Relaxed structures from a DFT study of interstitial H in amorphous In-Ga-Zn oxide (In:Ga:Zn = 5:1:3)

They can include metastable forms and reference structures, such as a clean host or a free molecule. Learned potentials proposed many of the starting structures, and made any amorphous part.

A periodic cell (Ga8HIn40O96Zn24, charge +1), relaxed in r2SCAN:
169
Lattice="12.8931 0 0 0 12.8931 0 0 0 12.8931" pbc="T T T"
O 7.636 3.115 0.14
O 4.138 10.044 0.174
O 7.252 10.745 0.218
Zn 9.246 1.956 0.375
O 5.813 7.902 0.371
O 12.009 8.399 0.503
In 1.424 4.746 0.698
In 6.246 1.636 0.877
O 8.989 8.474 0.932
O 4.297 2.647 0.957
O 12.425 2.981 1.022
O 3.269 5.864 0.98
In 3.794 7.905 1.188
O 8.261 0.636 1.408
Zn 0.563 7.7 1.448
O 9.579 5.613 1.55
Zn 7.111 8.891 1.63
Zn 1.01 11.783 1.602
O 6.162 5.388 1.686
O 12.678 5.809 1.653
In 10.816 9.795 1.699
Zn 4.502 11.216 1.702
In 7.952 4.238 1.927
O 5.49 12.856 1.851
Zn 2.857 1.846 2.032
O 1.261 0.771 2.09
O 9.66 2.897 2.092
In 7.47 11.706 2.127
In 4.33 4.424 2.178
In 11.183 4.367 2.307
Ga 9.386 7.239 2.276
Ga 12.595 1.717 2.386
O 2.272 3.713 2.358
O 2.019 8.101 2.54
O 5.984 10.2 2.604
O 12.566 10.739 2.587
O 2.718 11.193 2.566
O 11.272 0.506 2.748
O 9.229 10.657 2.81
O 6.5 2.727 2.916
O 4.663 7.851 3.122
O 7.85 7.792 3.211
O 10.712 8.093 3.239
In 9.261 1.14 3.348
In 6.212 6.515 3.603
Zn 5.693 0.907 3.741
O 12.439 3.033 3.718
In 1.477 9.813 3.737
O 3.771 1.454 3.752
Zn 1.216 4.113 3.873
O 7.763 5.08 3.922
O 7.403 0.019 3.973
O 4.462 5.3 4.163
O 10.739 5.345 4.207
In 2.925 7.007 4.247
Zn 8.995 9.271 4.228
In 2.891 12.483 4.243
In 11.751 12.018 4.298
H 11.278 9.533 4.429
In 12.171 6.826 4.499
In 5.154 9.585 4.456
O 1.155 5.873 4.569
O 0.203 8.636 4.793
In 7.124 3.276 4.918
O 1.021 11.608 4.876
O 9.121 2.537 4.981
O 3.101 9.072 4.975
Zn 8.901 6.033 5.122
O 10.892 10.148 5.086
O 4.574 11.518 5.052
O 9.823 12.767 5.072
O 7.316 9.958 5.209
Zn 10.42 3.918 5.492
O 1.726 3.279 5.597
O 5.931 7.638 5.639
Zn 0.054 2.382 5.668
In 3.65 2.361 5.718
In 7.965 11.88 5.704
O 5.767 1.881 5.795
O 12.252 0.604 5.868
O 8.904 7.791 5.963
O 2.865 0.481 6.197
O 6.731 4.672 6.419
O 3.103 6.667 6.4
In 5.03 5.867 6.518
Ga 7.301 8.602 6.485
Zn 2.024 4.994 6.628
O 11.835 7.05 6.622
In 12.218 9.22 6.581
In 10.248 1.162 6.699
O 11.497 3.006 6.845
O 9.487 5.089 6.789
Zn 2.898 8.6 6.869
In 0.977 12.546 6.885
O 3.881 3.998 6.984
In 4.236 11.84 7.152
O 6.435 12.123 7.179
O 9.084 11.746 7.543
O 12.481 11.066 7.599
O 8.536 2.011 7.699
In 9.943 7.043 7.718
O 1.141 8.654 7.731
O 4.311 9.706 7.675
In 6.456 1.312 7.791
In 7.974 4.312 8.054
Zn 11.878 4.242 8.229
O 0.866 5.093 8.223
O 7.345 9.202 8.197
O 2.308 11.586 8.196
O 1.093 1.248 8.349
O 10.889 8.881 8.34
In 0.039 7.017 8.527
O 4.573 0.614 8.556
O 5.204 5.753 8.636
In 10.645 10.965 8.648
Ga 4.629 3.995 8.679
O 10.934 0.732 8.858
In 7.456 11.251 8.913
O 6.255 3.174 8.971
O 8.355 6.337 8.998
Zn 2.844 1.218 9.124
O 11.191 5.83 9.081
In 1.046 10.226 9.162
Ga 12.555 1.443 9.382
Ga 4.414 9.683 9.473
Zn 7.205 7.814 9.586
O 7.247 0.383 9.658
In 9.066 1.396 9.748
O 3.264 3.253 9.671
O 12.512 3.227 9.916
O 8.743 3.554 10.007
In 1.515 4.434 10.186
O 2.609 6.3 10.222
O 5.595 11.007 10.206
Zn 4.521 6.381 10.321
O 0.33 8.236 10.3
O 5.249 8.215 10.304
O 12.166 10.796 10.324
O 9.39 11.567 10.322
Zn 5.308 0.227 10.447
O 2.778 9.865 10.387
In 9.676 5.439 10.603
O 3.254 0.77 11.059
In 6.9 3.675 11.124
O 7.85 8.976 11.065
O 12.77 0.794 11.206
Ga 1.541 7.262 11.321
In 11.58 9.031 11.425
O 5.103 4.766 11.492
O 10.425 7.293 11.463
In 11.128 12.323 11.456
O 5.753 1.8 11.626
Zn 1.646 0.136 11.681
O 10.181 1.376 11.682
O 7.773 5.811 11.72
In 3.839 2.794 11.753
In 11.909 2.827 11.921
O 0.533 5.812 11.882
In 5.952 9.589 11.914
Zn 8.742 10.547 11.928
O 1.806 3.375 12.03
O 10.781 4.521 12.125
Zn 8.598 7.542 12.195
Ga 2.525 10.071 12.195
O 10.605 10.687 12.641
O 1.352 11.398 12.618
Zn 6.084 6.035 12.731
Zn 11.601 6.224 12.742
O 2.069 8.321 12.716

A periodic cell (Ga8HIn40O96Zn24, charge +1), relaxed in HSE06:
169
Lattice="12.8931 0 0 0 12.8931 0 0 0 12.8931" pbc="T T T"
O 7.628 3.114 0.155
O 4.144 10.046 0.173
O 7.249 10.724 0.238
Zn 9.229 1.939 0.389
O 5.805 7.9 0.379
O 12.037 8.464 0.528
In 1.427 4.749 0.683
In 6.245 1.644 0.894
O 9.001 8.469 0.934
O 4.314 2.664 0.972
O 12.371 2.976 0.986
O 3.246 5.891 0.979
In 3.791 7.919 1.187
O 8.26 0.629 1.43
Zn 0.565 7.681 1.448
O 9.565 5.598 1.574
O 12.661 5.795 1.591
Zn 7.117 8.901 1.632
Zn 1.018 11.788 1.618
O 6.161 5.366 1.688
In 10.825 9.815 1.709
Zn 4.504 11.218 1.708
O 5.502 12.862 1.852
O 1.24 0.801 1.992
In 7.951 4.221 1.952
Zn 2.857 1.853 2.052
O 9.659 2.896 2.102
In 4.302 4.461 2.147
In 7.468 11.706 2.138
O 2.268 3.724 2.339
In 11.176 4.367 2.308
Ga 9.39 7.238 2.268
Ga 12.581 1.722 2.35
O 2.02 8.135 2.529
O 5.982 10.208 2.623
O 12.559 10.764 2.61
O 2.722 11.21 2.596
O 11.267 0.526 2.788
O 9.221 10.646 2.795
O 6.55 2.696 2.938
O 4.66 7.856 3.116
O 7.847 7.774 3.201
O 10.703 8.094 3.242
In 9.252 1.144 3.364
In 6.2 6.514 3.583
Zn 5.712 0.917 3.742
O 12.46 3.041 3.682
In 1.469 9.82 3.745
O 3.76 1.424 3.766
Zn 1.226 4.133 3.866
O 7.733 5.079 3.931
O 7.416 -0.001 3.987
O 4.448 5.317 4.127
O 10.747 5.351 4.201
In 2.919 7.014 4.23
Zn 8.995 9.267 4.215
In 11.755 12.039 4.32
In 2.915 12.456 4.286
H 11.301 9.566 4.429
O 1.137 5.917 4.472
In 12.16 6.842 4.505
In 5.15 9.573 4.457
O 0.18 8.655 4.789
In 7.125 3.276 4.933
O 1.03 11.617 4.883
O 9.114 2.548 4.978
O 3.093 9.057 4.969
Zn 8.885 6.044 5.105
O 10.906 10.171 5.084
O 4.563 11.476 5.097
O 9.824 12.79 5.111
O 7.327 9.96 5.211
Zn 10.402 3.937 5.495
Zn 0.047 2.397 5.629
O 1.732 3.297 5.589
O 5.929 7.637 5.636
In 3.643 2.346 5.718
In 7.977 11.874 5.719
O 5.761 1.888 5.799
O 12.269 0.613 5.878
O 8.895 7.788 5.969
O 2.87 0.48 6.216
O 6.705 4.658 6.426
O 3.1 6.646 6.376
In 5.026 5.869 6.508
Ga 7.299 8.607 6.479
O 11.837 7.044 6.614
In 12.217 9.222 6.578
In 10.264 1.198 6.701
Zn 2.055 4.968 6.676
O 11.505 3.029 6.827
O 9.448 5.091 6.777
Zn 2.891 8.59 6.867
In 0.974 12.539 6.893
O 3.885 3.979 6.979
In 4.233 11.824 7.177
O 6.438 12.133 7.179
O 12.465 11.057 7.608
O 9.07 11.678 7.554
O 8.53 2.004 7.688
In 9.941 7.024 7.693
O 1.125 8.642 7.732
O 4.299 9.697 7.698
In 6.451 1.306 7.789
In 7.952 4.321 8.053
Zn 11.912 4.229 8.246
O 7.322 9.205 8.19
O 2.294 11.543 8.159
O 0.874 5.111 8.253
O 10.891 8.853 8.31
O 1.098 1.201 8.384
In 0.011 7.022 8.529
O 4.578 0.594 8.57
O 5.196 5.744 8.617
In 10.631 10.912 8.648
Ga 4.638 3.987 8.669
O 10.919 0.779 8.849
In 7.446 11.252 8.902
O 6.255 3.164 8.965
O 8.359 6.342 8.987
Zn 2.857 1.231 9.15
O 11.178 5.822 9.059
In 1.04 10.213 9.153
Ga 12.555 1.43 9.393
Ga 4.414 9.678 9.489
O 7.264 0.38 9.65
Zn 7.215 7.833 9.583
In 9.057 1.416 9.729
O 3.277 3.261 9.675
O 12.54 3.213 9.931
O 8.719 3.563 9.995
In 1.536 4.44 10.204
O 2.628 6.294 10.232
O 5.607 10.996 10.215
Zn 4.535 6.373 10.31
O 0.33 8.224 10.299
O 5.248 8.216 10.319
O 12.163 10.771 10.322
O 9.401 11.536 10.314
O 2.772 9.881 10.385
Zn 5.324 0.23 10.452
In 9.662 5.458 10.578
O 3.239 0.791 11.084
In 6.908 3.67 11.138
O 7.849 8.969 11.078
O 12.738 0.779 11.21
Ga 1.558 7.266 11.308
In 11.107 12.31 11.431
O 5.132 4.764 11.492
O 10.462 7.297 11.466
In 11.614 9.037 11.462
O 5.76 1.799 11.64
Zn 1.628 0.159 11.723
O 10.151 1.365 11.672
O 7.791 5.821 11.711
In 3.859 2.794 11.761
In 11.848 2.812 11.9
O 0.556 5.809 11.859
In 5.958 9.578 11.923
Zn 8.745 10.535 11.943
O 1.856 3.402 12.036
O 10.762 4.518 12.067
Zn 8.632 7.546 12.193
Ga 2.533 10.075 12.193
O 10.608 10.702 12.646
O 1.377 11.402 12.634
Zn 6.118 6.037 12.742
Zn 11.622 6.182 12.694
O 2.087 8.323 12.698

A periodic cell (Ga8HIn40O96Zn24, charge +1), relaxed in r2SCAN:
169
Lattice="12.8931 0 0 0 12.8931 0 0 0 12.8931" pbc="T T T"
O 7.648 3.099 0.141
O 4.145 10.034 0.173
O 7.271 10.734 0.227
Zn 9.261 1.94 0.378
O 5.828 7.896 0.384
O 12.02 8.393 0.507
In 1.457 4.741 0.675
In 6.253 1.624 0.868
O 4.303 2.629 0.942
O 12.431 2.949 1.006
O 3.298 5.852 0.967
O 9.014 8.439 0.98
In 3.798 7.899 1.181
O 8.265 0.63 1.411
Zn 0.571 7.685 1.446
O 9.59 5.605 1.549
O 12.713 5.793 1.607
Zn 7.141 8.893 1.633
Zn 1.011 11.749 1.597
O 6.173 5.369 1.667
In 10.804 9.763 1.711
Zn 4.506 11.201 1.706
O 5.497 12.843 1.842
In 7.975 4.234 1.915
O 1.275 0.742 2.049
Zn 2.859 1.832 2.019
O 9.672 2.885 2.091
In 7.479 11.702 2.136
In 4.347 4.398 2.174
O 2.289 3.704 2.346
In 11.218 4.346 2.275
Ga 9.388 7.194 2.35
Ga 12.61 1.68 2.365
O 2.021 8.094 2.538
O 5.994 10.193 2.608
O 12.563 10.72 2.592
O 2.721 11.175 2.567
O 11.273 0.484 2.744
O 9.227 10.652 2.829
O 6.481 2.723 2.902
O 4.652 7.853 3.117
O 7.837 7.79 3.232
O 10.699 8.101 3.281
In 9.272 1.142 3.351
In 6.199 6.513 3.552
Zn 5.689 0.892 3.72
O 3.775 1.442 3.745
O 12.494 2.982 3.692
In 1.466 9.801 3.74
Zn 1.221 4.115 3.855
O 7.759 5.073 3.907
O 7.406 0.03 3.981
O 10.856 5.294 4.134
O 4.479 5.296 4.157
In 2.925 7.007 4.245
Zn 8.971 9.253 4.238
In 2.89 12.471 4.238
In 11.748 12.009 4.306
H 11.24 9.523 4.443
In 12.162 6.816 4.528
In 5.154 9.581 4.454
O 1.17 5.866 4.578
O 0.207 8.622 4.813
In 7.115 3.264 4.894
O 1.021 11.601 4.876
O 9.122 2.558 4.983
O 3.1 9.074 4.973
O 4.578 11.516 5.048
O 10.882 10.146 5.109
O 9.826 12.783 5.091
O 7.32 9.963 5.227
Zn 10.403 3.999 5.445
Zn 8.45 5.954 5.455
Zn 0.056 2.39 5.63
O 1.742 3.282 5.59
O 5.919 7.653 5.641
In 3.649 2.359 5.71
In 7.978 11.886 5.712
O 5.775 1.918 5.812
O 12.26 0.609 5.859
O 8.827 7.753 6.052
O 2.871 0.478 6.19
O 6.85 4.795 6.378
O 3.106 6.671 6.4
In 5.034 5.879 6.511
Ga 7.258 8.636 6.528
Zn 2.02 5.003 6.598
O 11.835 7.055 6.646
In 12.217 9.225 6.594
In 10.264 1.232 6.672
O 11.502 3.044 6.793
O 9.524 5.063 6.852
Zn 2.898 8.603 6.866
In 0.977 12.552 6.88
O 3.927 4.008 6.958
In 4.233 11.837 7.148
O 6.429 12.127 7.17
O 12.487 11.073 7.607
O 9.057 11.686 7.561
O 8.538 2 7.712
O 1.147 8.659 7.734
O 4.313 9.706 7.677
In 6.457 1.304 7.797
In 9.961 7.051 7.753
In 8.005 4.263 8.093
Zn 11.877 4.248 8.206
O 0.875 5.086 8.206
O 7.281 9.202 8.245
O 2.31 11.595 8.197
O 1.099 1.254 8.339
O 10.887 8.9 8.358
In 0.063 7.01 8.531
O 4.574 0.609 8.555
O 5.219 5.754 8.624
Ga 4.631 4.001 8.672
In 10.654 10.991 8.661
O 10.942 0.737 8.821
O 6.265 3.182 8.946
In 7.432 11.246 8.912
O 8.368 6.317 9.02
Zn 2.844 1.206 9.118
O 11.214 5.827 9.1
In 1.053 10.23 9.165
Ga 12.558 1.437 9.371
Ga 4.429 9.669 9.475
Zn 7.227 7.793 9.619
O 7.236 0.372 9.659
O 3.271 3.249 9.655
In 9.081 1.337 9.761
O 12.511 3.223 9.9
O 8.758 3.518 10.034
In 1.516 4.429 10.169
O 2.62 6.298 10.197
O 5.594 11.001 10.22
Zn 4.53 6.376 10.312
O 0.342 8.236 10.3
O 5.259 8.206 10.322
O 12.175 10.794 10.333
O 9.415 11.634 10.343
Zn 5.299 0.216 10.45
O 2.788 9.857 10.381
In 9.688 5.428 10.615
O 3.265 0.763 11.054
In 6.914 3.666 11.131
O 7.875 8.967 11.087
O 12.787 0.787 11.193
Ga 1.557 7.254 11.307
In 11.59 9.023 11.428
O 5.115 4.759 11.476
O 10.438 7.286 11.467
In 11.163 12.313 11.495
O 5.763 1.798 11.615
Zn 1.659 0.129 11.686
O 10.205 1.365 11.691
In 3.849 2.789 11.739
O 7.786 5.807 11.731
O 0.551 5.795 11.846
In 11.919 2.822 11.907
In 5.967 9.58 11.925
Zn 8.75 10.566 11.916
O 1.817 3.364 12.013
O 10.793 4.513 12.135
Zn 8.627 7.533 12.232
Ga 2.535 10.059 12.188
O 1.357 11.384 12.609
Zn 6.087 6.036 12.721
Zn 11.626 6.219 12.732
O 2.081 8.308 12.708
O 10.608 10.67 12.651

A periodic cell (Ga8HIn40O96Zn24, charge +1), relaxed in HSE06:
169
Lattice="12.8931 0 0 0 12.8931 0 0 0 12.8931" pbc="T T T"
O 7.641 3.098 0.158
O 4.151 10.034 0.174
O 7.27 10.71 0.25
Zn 9.244 1.922 0.391
O 5.82 7.895 0.395
O 12.044 8.45 0.531
In 1.465 4.749 0.655
In 6.252 1.634 0.883
O 4.32 2.646 0.956
O 12.371 2.941 0.966
O 3.28 5.879 0.965
O 9.032 8.431 0.988
In 3.795 7.915 1.181
O 8.262 0.621 1.434
Zn 0.576 7.666 1.442
O 9.577 5.587 1.581
O 12.706 5.779 1.551
Zn 7.149 8.905 1.636
Zn 1.02 11.749 1.608
O 6.173 5.344 1.668
In 10.81 9.777 1.723
Zn 4.508 11.204 1.711
O 5.507 12.85 1.841
O 1.255 0.771 1.914
In 7.975 4.215 1.943
Zn 2.859 1.837 2.035
O 9.67 2.879 2.099
In 4.319 4.433 2.143
In 7.476 11.703 2.149
Ga 12.598 1.675 2.317
O 2.286 3.715 2.323
In 11.217 4.339 2.267
Ga 9.389 7.191 2.352
O 2.023 8.123 2.529
O 5.991 10.203 2.629
O 12.559 10.739 2.612
O 2.726 11.194 2.596
O 11.272 0.495 2.775
O 9.216 10.637 2.816
O 6.527 2.694 2.923
O 4.65 7.859 3.113
O 7.826 7.775 3.221
O 10.686 8.099 3.295
In 9.266 1.145 3.365
In 6.184 6.51 3.522
O 12.527 2.968 3.65
Zn 5.705 0.903 3.715
In 1.458 9.808 3.746
O 3.762 1.411 3.758
Zn 1.231 4.126 3.845
O 7.729 5.073 3.919
O 7.416 0.013 3.995
O 4.465 5.314 4.12
O 10.915 5.273 4.121
In 2.922 7.018 4.232
Zn 8.964 9.246 4.227
In 11.754 12.029 4.325
In 2.92 12.44 4.286
H 11.252 9.551 4.44
O 1.169 5.893 4.517
In 12.164 6.823 4.532
In 5.152 9.568 4.457
O 0.193 8.633 4.806
In 7.112 3.261 4.907
O 1.031 11.613 4.88
O 9.111 2.569 4.977
O 3.094 9.066 4.967
O 10.901 10.17 5.107
O 4.575 11.475 5.096
O 9.827 12.809 5.12
O 7.332 9.969 5.235
Zn 10.378 4.022 5.441
Zn 8.367 5.968 5.483
Zn 0.04 2.4 5.586
O 1.742 3.29 5.582
O 5.919 7.658 5.648
In 3.638 2.348 5.71
In 7.989 11.885 5.726
O 5.765 1.93 5.819
O 12.273 0.612 5.875
O 8.805 7.751 6.068
O 2.881 0.476 6.212
O 6.819 4.788 6.383
O 3.104 6.663 6.379
In 5.023 5.887 6.505
Ga 7.251 8.653 6.535
Zn 2.036 4.99 6.617
O 11.838 7.048 6.634
In 12.22 9.223 6.586
In 10.274 1.26 6.676
O 11.501 3.063 6.773
O 9.48 5.064 6.84
O 3.925 3.999 6.946
Zn 2.893 8.603 6.865
In 0.976 12.543 6.889
In 4.234 11.822 7.177
O 6.438 12.14 7.175
O 12.474 11.062 7.614
O 9.055 11.647 7.566
O 8.529 2.006 7.7
In 9.961 7.031 7.723
O 1.132 8.646 7.735
O 4.31 9.698 7.699
In 6.45 1.301 7.797
In 7.982 4.269 8.093
Zn 11.912 4.234 8.214
O 0.884 5.105 8.228
O 7.269 9.22 8.249
O 2.298 11.546 8.156
O 10.89 8.87 8.32
O 1.105 1.202 8.378
In 0.035 7.016 8.532
O 4.58 0.587 8.575
O 5.209 5.745 8.606
Ga 4.635 3.993 8.656
In 10.639 10.932 8.654
O 10.925 0.787 8.822
O 6.262 3.175 8.935
In 7.436 11.258 8.91
O 8.372 6.325 9.008
Zn 2.857 1.217 9.149
O 11.2 5.819 9.074
In 1.048 10.217 9.156
Ga 12.559 1.425 9.384
Ga 4.435 9.668 9.492
Zn 7.243 7.816 9.619
O 7.258 0.378 9.654
In 9.071 1.374 9.739
O 3.284 3.255 9.655
O 12.539 3.211 9.911
O 8.732 3.533 10.025
In 1.538 4.435 10.18
O 2.639 6.292 10.206
O 5.609 10.993 10.235
Zn 4.544 6.371 10.3
O 0.341 8.227 10.297
O 5.261 8.209 10.335
O 12.17 10.77 10.329
O 9.418 11.575 10.329
O 2.785 9.869 10.377
Zn 5.314 0.218 10.46
In 9.675 5.453 10.588
O 3.247 0.785 11.084
O 7.874 8.951 11.111
O 12.751 0.776 11.201
In 6.922 3.667 11.15
Ga 1.574 7.26 11.292
O 5.142 4.759 11.477
O 10.473 7.294 11.468
In 11.625 9.032 11.466
In 11.133 12.3 11.459
O 5.771 1.801 11.628
Zn 1.637 0.162 11.744
O 10.168 1.353 11.677
In 3.869 2.791 11.746
O 7.804 5.814 11.725
O 0.573 5.796 11.823
In 11.854 2.81 11.881
In 5.974 9.568 11.935
Zn 8.756 10.541 11.937
O 1.868 3.395 12.014
O 10.774 4.516 12.077
Zn 8.662 7.529 12.24
Ga 2.545 10.063 12.183
O 1.382 11.384 12.62
Zn 6.119 6.039 12.731
Zn 11.648 6.183 12.683
O 2.098 8.309 12.69
O 10.614 10.686 12.657

A periodic cell (Ga8HIn40O96Zn24, charge -1), relaxed in r2SCAN:
169
Lattice="12.8931 0 0 0 12.8931 0 0 0 12.8931" pbc="T T T"
O 7.262 10.86 0.137
O 7.637 3.079 0.182
O 4.182 10.012 0.166
Zn 9.278 1.943 0.402
O 5.857 7.892 0.366
O 12.032 8.266 0.379
H 12.183 12.601 0.522
In 1.528 4.747 0.683
O 4.259 2.596 0.933
In 6.229 1.622 0.975
O 3.392 5.802 0.961
O 8.934 8.368 1.004
O 12.459 2.846 1.053
In 3.83 7.859 1.168
Zn 0.565 7.671 1.405
O 8.25 0.657 1.469
Zn 0.802 11.821 1.459
O 9.603 5.576 1.575
O 12.774 5.733 1.647
In 10.814 9.652 1.609
O 6.202 5.438 1.691
Zn 7.129 8.822 1.708
Zn 4.466 11.207 1.688
In 7.975 4.247 1.936
O 5.489 12.808 1.902
Zn 2.839 1.853 2.062
O 9.67 2.879 2.135
In 7.525 11.672 2.109
In 4.445 4.336 2.227
In 11.243 4.32 2.27
O 1.297 0.691 2.358
Ga 12.572 1.622 2.45
O 2.331 3.731 2.386
Ga 9.357 7.153 2.391
O 2.036 8.028 2.497
O 12.553 10.631 2.527
O 2.655 11.168 2.495
O 6.008 10.187 2.557
O 6.388 2.894 2.845
O 9.307 10.654 2.782
O 11.227 0.461 2.88
O 4.667 7.867 3.113
O 10.727 8.054 3.234
O 7.876 7.803 3.328
In 9.237 1.145 3.406
In 6.217 6.536 3.599
In 1.442 9.791 3.618
O 12.473 2.989 3.716
O 3.783 1.421 3.753
Zn 1.191 4.13 3.845
Zn 5.531 0.419 3.965
O 7.767 5.086 3.961
O 7.405 12.843 4.006
O 10.878 5.296 4.147
In 2.646 12.533 4.121
O 4.489 5.31 4.19
In 2.91 7.027 4.248
Zn 9.289 9.291 4.298
In 11.61 11.866 4.328
In 5.161 9.64 4.413
In 12.126 6.853 4.541
O 1.151 5.854 4.643
O 0.362 8.533 4.79
In 7.03 3.244 4.861
O 3.133 9.134 4.925
O 0.918 11.488 4.908
O 4.542 11.656 4.885
O 9.057 2.59 5.005
O 7.289 9.938 5.202
O 9.77 12.838 5.183
O 10.731 10.219 5.303
Zn 10.357 4.022 5.444
Zn 0.061 2.375 5.633
O 1.743 3.27 5.569
Zn 8.427 5.93 5.553
O 5.915 7.597 5.634
In 3.63 2.328 5.696
O 12.239 0.603 5.835
O 5.751 1.857 5.809
In 8.048 11.801 5.751
O 2.782 0.445 6.117
O 8.831 7.725 6.16
O 6.842 4.73 6.416
O 3.107 6.7 6.394
In 12.271 9.366 6.396
Zn 1.997 5.016 6.549
In 5.022 5.847 6.503
Ga 7.242 8.606 6.483
In 10.277 1.295 6.695
O 11.724 7.303 6.699
O 11.511 3.087 6.768
Zn 2.87 8.641 6.809
O 3.919 3.984 6.945
O 9.55 5.065 6.923
In 0.907 12.548 6.883
In 4.169 11.874 7.07
O 6.385 12.1 7.103
O 4.271 9.759 7.634
O 1.127 8.727 7.678
O 12.438 11.045 7.651
O 8.987 11.545 7.685
In 6.475 1.275 7.794
O 8.535 1.954 7.771
In 9.921 7.141 7.913
In 8.032 4.196 8.123
O 1.095 1.333 8.249
Zn 11.844 4.29 8.196
O 0.861 5.13 8.158
O 7.136 9.127 8.216
O 2.269 11.642 8.204
O 4.551 0.624 8.478
In 0.071 7.057 8.468
O 5.189 5.737 8.618
O 10.962 0.776 8.733
Ga 4.628 3.978 8.662
In 10.666 11.057 8.792
In 7.276 11.166 8.849
O 6.25 3.149 8.962
O 10.701 8.907 8.968
Zn 2.824 1.227 9.063
O 11.224 5.862 9.118
O 8.335 6.267 9.076
In 1.033 10.245 9.18
Ga 12.56 1.489 9.312
Ga 4.415 9.63 9.436
O 7.196 0.291 9.649
O 3.248 3.259 9.645
Zn 7.195 7.756 9.622
In 9.126 1.162 9.856
O 12.505 3.276 9.872
O 8.76 3.453 10.07
In 1.49 4.444 10.154
O 2.612 6.295 10.185
O 5.54 10.973 10.198
Zn 4.52 6.347 10.317
O 0.348 8.214 10.254
O 5.241 8.185 10.32
O 2.788 9.813 10.348
Zn 5.282 0.229 10.434
O 12.262 10.86 10.396
O 9.588 11.911 10.486
In 9.69 5.335 10.672
O 3.302 0.764 10.978
O 7.871 9.005 11.042
O 12.869 0.857 11.065
In 11.412 8.927 11.146
In 6.918 3.618 11.159
Ga 1.542 7.262 11.291
O 5.107 4.727 11.471
O 10.351 7.167 11.501
Zn 1.672 0.11 11.556
O 10.269 1.406 11.75
O 5.766 1.777 11.652
In 3.849 2.777 11.727
O 7.766 5.758 11.763
Zn 8.731 10.684 11.826
In 11.362 12.274 11.813
In 11.991 2.772 11.927
O 0.582 5.79 11.863
In 5.99 9.59 11.929
O 1.812 3.358 12.011
O 10.869 4.473 12.186
Zn 8.572 7.536 12.215
Ga 2.585 10.037 12.162
O 10.529 10.406 12.526
O 1.515 11.425 12.576
Zn 6.068 6.006 12.727
Zn 11.645 6.227 12.743
O 2.133 8.29 12.684
